Orthorhombic Li3CoO4 from first principles

This crystal was built from Li3IrO4 (Cmmm; itself a constructed crystal) by replacing Ir by Co.

Method
Our DFT code relaxed the cell in r2SCAN, with our DFT code's soft PAW datasets, plane waves to 500 eV, Gaussian smearing of 0.1 eV. A copy was also relaxed with the hybrid HSE06 (our DFT code) and PBEsol (our DFT code).

Computing times, on virtual CPUs of a shared AMD EPYC server
Method | k-points | One run
r2SCAN (our DFT code) | 8×8×13 | 68 s on 1 CPU
PBEsol (our DFT code) | 8×8×13 | 55 s on 1 CPU
LAK (VASP) | 8×8×13 | not given
OFR2 (VASP) | 8×8×13 | not given
HSE06 (our DFT code) | 3×3×5 | 30 s on 1 CPU
HISS (our DFT code) | 3×3×5 | 37 s on 1 CPU
RPA@r2SCAN (VASP) | n/a | not given
PBEsol+DMFT (w2dynamics) | 14×10×10 | not given
One run is the wall time to compute the 8-atom cell from scratch, at fixed geometry with those k-points, plus any analysis of its bands, orbitals and charges, which differs between methods. Semilocal runs correct the energies, forces and stresses of HSE06 (our DFT code) and HISS (our DFT code) for a coarse k-mesh, and a single run's time leaves them out. The RPA's time for a cell covers about twenty starts of its program, on the primitive cell and several k-meshes, which count as one run. DMFT's k-points and times are for primitive cells, which can have fewer atoms, and one run covers its bands and all the iterations of its loop.

The HSE06 k-mesh is coarse, which can put its gap about 0.05 eV off. Bulk Li3CoO4 was computed with parallel spins. At its relaxed geometry under PBEsol, the lower of two antiparallel starts ends about 35 meV per magnetic atom lower, so the moment, gap and stability given are not the ground state's.

Structure
data_Li3CoO4
_symmetry_space_group_name_H-M 'Cmmm'
_symmetry_Int_Tables_number 65
_cell_length_a 5.71
_cell_length_b 7.856
_cell_length_c 2.833
_cell_angle_alpha 90
_cell_angle_beta 90
_cell_angle_gamma 90
loop_
_atom_site_label
_atom_site_fract_x
_atom_site_fract_y
_atom_site_fract_z
Li1 0 0 0
Li2 0.25 0.25 0.5
O1 0.2764 0 0.5
O2 0 0.2752 0
Co1 0 0.5 0

Properties
Property | Method and value
Band gap (eV) | r2SCAN gives 0.21, HSE06 gives 1.29, PBEsol gives 0.00
Formation energy (eV/atom) | r2SCAN gives −1.655, HSE06 gives −1.444, PBEsol gives −1.544
Spin moment per atom (μB) | r2SCAN gives 0.25, HSE06 gives 0.25, PBEsol gives 0.25
Volume per atom (Å³) | r2SCAN gives 7.94, HSE06 gives 7.96, PBEsol gives 7.92

The r2SCAN gap is so narrow that the bands may be crossed or inverted. The hybrid HISS in our DFT code disagrees on the band gap, giving 1.79 eV. Dynamical mean-field theory (PBEsol+DMFT in w2dynamics; U = 8.1 eV and J = 0.88 eV on Co d; a static U of 8 eV on O p) describes the paramagnet at 600 K. Such results depend on U and J, and some true Mott insulators stay metals. The paramagnet is a bad metal, in which d electrons of Co scatter too strongly to form quasiparticles, so it has no mass enhancement. It has unscreened d moments of up to 1.7 μB.

Stability
At 0 K, r2SCAN finds no imaginary vibration at the zone centre, though the machine-learned potential SevenNet-l3i5 finds it unstable, with imaginary vibration in a supercell of 64 atoms (down to 188i cm⁻¹). The RPA's numerical error is about 5 meV per atom in a crystal with a clear gap and 15 in one without (40 in a magnetic metal), or at times three times that, so it doesn't resolve smaller differences. Its formation energies count from magnetic elements whose own energies can be 0.1 to 0.2 eV per atom off. In RPA@r2SCAN (VASP), at the r2SCAN geometry, this crystal's formation energy from the elements is −1.586 eV/atom.